Relaxed structures from a DFT study of Si substituting for Cu at the coincidence interface of Al-terminated θ-CuAl2(001) with TiN(001)

They can include metastable forms and reference structures, such as a clean host or a free molecule. Learned potentials proposed many of the starting structures, and made any amorphous part.

A periodic cell (Al48Cu23N32SiTi32), relaxed in r2SCAN with the first 28 atoms held:
136
Lattice="6.0007 6.0007 0 -6.0007 6.0007 0 0 0 23.5933" pbc="T T T"
N 0.002 0.001 19.098
Ti 1.493 1.511 19.114
N -2.999 3.001 19.098
N 0.002 3.002 19.076
N 3.002 3.002 19.098
Ti -4.49 4.511 19.114
Ti -1.49 4.492 19.114
Ti 1.511 4.511 19.114
N -2.999 6.002 19.076
N 0.002 6.002 19.098
N 3.002 6.002 19.076
Ti -1.508 7.493 19.114
Ti 1.493 7.511 19.114
Ti 4.493 7.493 19.114
N 0.002 9.002 19.076
Ti -1.49 10.494 19.114
Cu 0.002 0.001 21.013
Cu -2.999 3.001 21.013
Cu 3.002 3.002 21.013
Cu 0.002 6.002 21.013
Al 0.997 2.007 22.212
Al -0.994 3.996 22.212
Al -3.994 5.007 22.212
Al 2.007 5.007 22.212
Al -2.004 6.997 22.212
Al 3.997 6.997 22.212
Al 0.997 8.007 22.212
Al -0.994 9.998 22.212
Al -0.956 2.042 1.011
Al 0.954 3.954 1.005
Al -2.043 5.042 1.008
Al 3.952 5.046 1.006
Al -3.952 6.961 1.005
Al 2.044 6.965 1.009
Al -0.953 8.046 1.006
Al 0.957 9.958 1.01
Cu -2.999 3.002 2.224
Cu 3.001 3.002 2.216
Cu -5.999 6 2.212
Cu 0.001 6.001 2.211
Al 0.966 2.04 3.397
Al -0.962 3.965 3.406
Al -3.96 5.041 3.404
Al 2.044 5.038 3.399
Al -2.042 6.968 3.396
Al 3.961 6.964 3.403
Al 0.961 8.039 3.404
Al -0.965 9.964 3.401
Cu 0 0.003 4.607
Cu -3.002 3.002 4.633
Cu 3 3.002 4.626
Cu 0.001 6.003 4.606
Al -0.962 2.048 5.809
Al 0.96 3.957 5.81
Al -2.043 5.037 5.809
Al 3.953 5.038 5.812
Al -3.955 6.965 5.812
Al 2.043 6.965 5.81
Al -0.961 8.05 5.81
Al 0.959 9.96 5.809
Cu -0.003 0.002 7.02
Cu -0.003 6.004 7.019
Cu -3.001 3.001 7.064
Cu 2.998 3.002 7.086
Al 0.845 2.038 8.104
Al 2.034 5.153 8.107
Al -2.043 6.847 8.102
Al -0.848 9.967 8.107
Al -0.943 3.958 8.172
Al -3.958 5.057 8.175
Al 3.949 6.941 8.169
Al 0.941 8.046 8.171
Si 2.999 3 9.457
Cu -0.005 5.999 9.562
Cu 5.996 6.003 9.56
Cu 2.994 8.999 9.58
Al 1.48 1.482 10.786
Al -1.441 1.566 10.773
Al 1.467 4.504 10.786
Al 4.495 4.537 10.785
Al -1.584 4.576 10.772
Al 1.555 7.436 10.774
Al -1.485 7.485 10.787
Al 1.414 10.421 10.771
N 1.493 1.497 12.749
N -1.507 4.502 12.734
N 1.492 4.503 12.747
N 4.497 4.502 12.748
N -1.504 7.499 12.747
N 1.494 7.498 12.737
N 4.496 7.503 12.735
N 1.493 10.501 12.733
Ti 0.005 3.005 12.839
Ti -3.013 6.01 12.839
Ti 2.999 5.99 12.84
Ti -0.017 8.997 12.839
Ti 2.996 9.001 12.845
Ti 2.997 2.999 12.868
Ti -0.006 6 12.86
Ti 5.996 6 12.86
Ti 1.492 1.497 14.876
N -0.004 3 14.895
N 2.997 3 14.897
Ti -1.506 4.499 14.867
Ti 1.492 4.505 14.874
Ti 4.501 4.505 14.874
N -3.004 5.999 14.895
N -0.003 6.001 14.903
N 2.997 6.001 14.894
N 5.998 6.001 14.902
Ti -1.5 7.497 14.873
Ti 1.499 7.502 14.868
Ti 4.494 7.505 14.866
N -0.003 9.001 14.895
N 2.997 9.001 14.892
Ti 1.498 10.497 14.866
Ti 0 0 17.006
N 1.498 1.503 17.038
Ti -3.001 3 17.003
Ti 0.002 2.999 17.006
Ti 2.999 3 17.009
N -4.5 4.502 17.035
N -1.5 4.5 17.036
N 1.501 4.503 17.038
Ti -3 6.002 17.007
Ti -0.001 6.001 17.005
Ti 3.001 5.998 17.006
N -1.503 7.5 17.038
N 1.497 7.504 17.036
N 4.497 7.5 17.036
Ti -0.002 9.002 17.006
N -1.499 10.501 17.038
Cu 0.001 0.001 23.414
Cu -3 3.003 23.418
Cu 3.001 3.003 23.416
Cu 0 6.002 23.413

A slab (Al48Cu23N32SiTi32), relaxed in r2SCAN with the first 28 atoms held:
136
Lattice="6.0007 6.0007 0 -6.0007 6.0007 0 0 0 34.26" pbc="T T F"
N 0.001 3.001 12.831
N -2.999 6.002 12.831
N 3.002 6.001 12.831
N 0.001 9.002 12.831
N 0.001 0.001 12.852
Ti 1.492 1.51 12.868
N -2.999 3.001 12.852
N 3.002 3.001 12.852
Ti -4.491 4.51 12.868
Ti -1.49 4.492 12.868
Ti 1.51 4.51 12.868
N 0.001 6.001 12.852
Ti -1.508 7.493 12.868
Ti 1.492 7.511 12.868
Ti 4.493 7.492 12.868
Ti -1.49 10.493 12.868
Cu 0.001 0.001 14.768
Cu -2.999 3.001 14.768
Cu 3.002 3.001 14.768
Cu 0.001 6.001 14.768
Al 0.996 2.006 15.966
Al -0.994 3.996 15.966
Al -3.994 5.006 15.966
Al 2.007 5.006 15.966
Al -2.004 6.997 15.966
Al 3.997 6.996 15.966
Al 0.996 8.007 15.966
Al -0.994 9.997 15.966
N -1.499 1.501 6.492
N 1.501 1.501 6.493
N -4.499 4.501 6.492
N -1.499 4.501 6.493
N 1.501 4.501 6.492
N 4.502 4.501 6.493
N -1.499 7.501 6.492
N 1.501 7.502 6.493
Ti 0.001 0.001 6.655
Ti -2.999 3.001 6.655
Ti 0.001 3.001 6.653
Ti 3.001 3.001 6.655
Ti -2.999 6.001 6.653
Ti 0.001 6.001 6.655
Ti 3.002 6.002 6.653
Ti 0.002 9.002 6.653
N 0.001 0.001 8.643
N -2.999 3.001 8.643
N 0.001 3.001 8.63
N 3.002 3.001 8.643
N -2.999 6.001 8.63
N 0.001 6.001 8.643
N 3.002 6.001 8.63
N 0.001 9.002 8.63
Ti -1.5 1.5 8.661
Ti 1.502 1.502 8.661
Ti -4.499 4.502 8.661
Ti -1.499 4.5 8.661
Ti 1.502 4.502 8.661
Ti -1.5 7.501 8.661
Ti 1.501 7.502 8.661
Ti -1.499 10.501 8.661
Ti 0.001 3.001 10.745
Ti -2.999 6.001 10.745
Ti 3.002 6.002 10.745
Ti 0.002 9.002 10.745
Ti 0.001 0.001 10.752
N 1.5 1.502 10.802
Ti -2.999 3.001 10.752
Ti 3.002 3.001 10.752
N -4.498 4.503 10.802
N -1.497 4.5 10.801
N 1.503 4.503 10.802
Ti 0.001 6.001 10.753
N -1.501 7.5 10.802
N 1.5 7.503 10.802
N 4.5 7.5 10.802
N -1.497 10.5 10.802
Cu 0.002 0.001 17.175
Cu -2.999 3.001 17.165
Cu 3.002 3.001 17.18
Cu 0.002 6.002 17.173
Al -0.953 2.046 18.348
Al -2.043 5.044 18.344
Al 2.046 6.959 18.344
Al 0.956 9.957 18.349
Al 0.955 3.953 18.358
Al 3.949 5.046 18.357
Al -3.946 6.957 18.357
Al -0.952 8.05 18.358
Cu 0.002 0.001 19.569
Cu -2.999 3.001 19.556
Cu 3.002 3.001 19.587
Cu 0.002 6.002 19.568
Al -0.951 3.957 20.73
Al -3.954 5.047 20.73
Al 3.957 6.957 20.73
Al 0.953 8.047 20.73
Al 0.971 2.046 20.764
Al 2.047 5.032 20.756
Al -2.044 6.972 20.756
Al -0.968 9.958 20.764
Cu 0.002 0.001 21.947
Cu -2.999 3.001 21.936
Cu 0.002 6.002 21.946
Cu 3.002 3.002 22.012
Al -0.937 2.061 23.1
Al -2.053 5.062 23.102
Al 2.056 6.942 23.102
Al 0.94 9.943 23.1
Al 0.989 3.965 23.172
Al 3.962 5.016 23.172
Al -3.959 6.989 23.172
Al -0.986 8.04 23.172
Cu 0.001 0.002 24.332
Cu -2.999 3.002 24.311
Cu 0.001 6.002 24.335
Cu 3.002 3.002 24.539
Al 0.889 2.026 25.532
Al -0.96 3.959 25.473
Al -3.944 5.046 25.471
Al 2.023 5.108 25.537
Al -2.019 6.896 25.538
Al 3.947 6.959 25.471
Al 0.963 8.046 25.473
Al -0.886 9.979 25.532
Cu 0.002 0.002 26.805
Cu -2.999 3.002 26.765
Cu 0.002 6.002 26.816
Si 3.002 3.002 27.038
Al -1.003 2.021 27.786
Al 0.729 3.925 27.783
Al -2.029 5.001 27.791
Al 3.939 5.261 27.791
Al -3.935 6.745 27.79
Al 2.033 7.003 27.791
Al -0.726 8.079 27.784
Al 1.005 9.984 27.785
